Relaxed crystal structures

Zr8C2N3 (C2/m), relaxed in r2SCAN:
{"group": "C2/m", "cell": {"a": 10.746, "b": 6.576, "c": 5.634, "beta": 91.41}, "sites": [["Zr", "4i", 0.1145, 0, 0.6781], ["Zr", "4i", 0.3803, 0, 0.3384], ["Zr", "8j", 0.1292, 0.2438, 0.1666], ["C", "4i", 0.2595, 0, 1.0009], ["N", "2a", 0, 0, 0], ["N", "4h", 0, 0.2491, 0.5]]}

Mg3Zr5C (P63/mcm), relaxed in r2SCAN:
{"group": "P6_3/mcm", "cell": {"a": 8.795, "c": 5.528}, "sites": [["Zr", "4d", "1/3", "2/3", 0], ["Zr", "6g", 0.2111, 0, 0.25], ["Mg", "6g", 0.5988, 0, 0.25], ["C", "2b", 0, 0, 0]]}

Zr6CN2 (P-31m), relaxed in r2SCAN:
{"group": "P-31m", "cell": {"a": 5.704, "c": 5.323}, "sites": [["Zr", "6k", 0.3351, 0, 0.2391], ["C", "1a", 0, 0, 0], ["N", "2c", "1/3", "2/3", 0]]}

Zr6CN2 (P42/mnm), relaxed in r2SCAN:
{"group": "P4_2/mnm", "cell": {"a": 5.441, "c": 10.014}, "sites": [["Zr", "4f", 0.2976, 0.2976, 0], ["Zr", "8j", 0.2965, 0.2965, 0.3309], ["C", "2a", 0, 0, 0], ["N", "4e", 0, 0, 0.3336]]}
